Relaxed structures: P4/mbm Ta3B2(110) on Fm-3m NbN(100)

3 cells of Ta3B2(110) on 9 of NbN(100), with [1-11] along [011]; the film is strained by +2.9% and −1.2% in the plane and −0.3% along its normal. The learned potential PET-MAD placed the film on the substrate, for up to three pairs of terminations. DFT then relaxed up to 6 Å on each side of the interface, with the rest of the substrate held and the rest of the film rigid, and the same atoms of each slab alone.

The strained slab of P4/mbm Ta3B2(110) alone (36 B and 54 Ta atoms), relaxed in r2SCAN+rVV10:
90
Lattice="-9.3429 0 0 -3.1143 -9.3429 0 0 0 25.92" pbc="T T F"
Ta -11.337 -7.486 6.52
Ta -10.299 -4.371 6.52
Ta -9.261 -1.257 6.52
Ta -4.447 -8.354 7.192
Ta -3.409 -5.24 7.192
Ta -2.371 -2.126 7.192
B -9.299 -8.23 7.891
B -8.261 -5.116 7.891
B -7.223 -2.002 7.89
Ta -7.321 -7.206 8.568
B -3.115 -7.085 8.618
B -4.914 -6.429 8.574
Ta -6.283 -4.091 8.568
B -2.077 -3.97 8.618
B -3.876 -3.315 8.574
Ta -5.245 -0.977 8.568
B -1.039 -0.856 8.618
B -2.838 -0.201 8.574
Ta -11.227 -9.285 8.652
Ta -10.188 -6.17 8.652
Ta -9.15 -3.056 8.652
B -9.224 -8.274 9.654
B -8.186 -5.16 9.655
B -7.148 -2.045 9.654
Ta -4.547 -8.297 10.156
Ta -3.509 -5.183 10.156
Ta -2.471 -2.068 10.156
Ta -7.143 -9.062 10.737
Ta -6.105 -5.947 10.737
Ta -5.067 -2.833 10.737
Ta -11.302 -7.506 10.809
Ta -10.264 -4.392 10.809
Ta -9.226 -1.278 10.809
Ta -8.689 -6.729 11.445
Ta -7.651 -3.615 11.445
Ta -6.612 -0.501 11.445
B -4.041 -6.727 12.019
B -3.003 -3.613 12.019
B -1.965 -0.499 12.019
Ta -3.075 -8.836 12.959
B -8.319 -8.621 12.959
B -10.119 -7.955 12.959
Ta -6.017 -7.742 12.96
Ta -2.037 -5.722 12.959
B -7.281 -5.507 12.959
B -9.081 -4.841 12.959
Ta -4.979 -4.628 12.96
Ta -0.999 -2.608 12.959
B -6.243 -2.392 12.959
B -8.042 -1.727 12.959
Ta -3.941 -1.514 12.96
B -4.027 -6.732 13.906
B -2.989 -3.618 13.906
B -1.951 -0.503 13.906
Ta -8.688 -6.731 14.486
Ta -7.65 -3.617 14.486
Ta -6.612 -0.503 14.486
Ta -11.298 -7.509 15.104
Ta -10.26 -4.395 15.104
Ta -9.222 -1.28 15.104
Ta -7.145 -9.062 15.185
Ta -6.107 -5.947 15.185
Ta -5.069 -2.833 15.185
Ta -4.541 -8.299 15.758
Ta -3.503 -5.185 15.758
Ta -2.465 -2.07 15.758
B -9.197 -8.29 16.286
B -8.159 -5.175 16.286
B -7.121 -2.061 16.286
Ta -11.236 -9.281 17.252
B -3.109 -7.084 17.287
B -4.924 -6.429 17.29
Ta -10.198 -6.167 17.252
B -2.071 -3.97 17.287
B -3.886 -3.315 17.29
Ta -9.16 -3.052 17.252
B -1.032 -0.856 17.287
B -2.848 -0.2 17.29
Ta -7.319 -7.215 17.38
Ta -6.281 -4.1 17.38
Ta -5.243 -0.986 17.38
B -9.311 -8.234 18.047
B -8.273 -5.12 18.047
B -7.235 -2.006 18.047
Ta -4.468 -8.343 18.687
Ta -3.43 -5.229 18.687
Ta -2.392 -2.114 18.687
Ta -11.25 -7.514 19.358
Ta -10.212 -4.399 19.358
Ta -9.174 -1.285 19.358
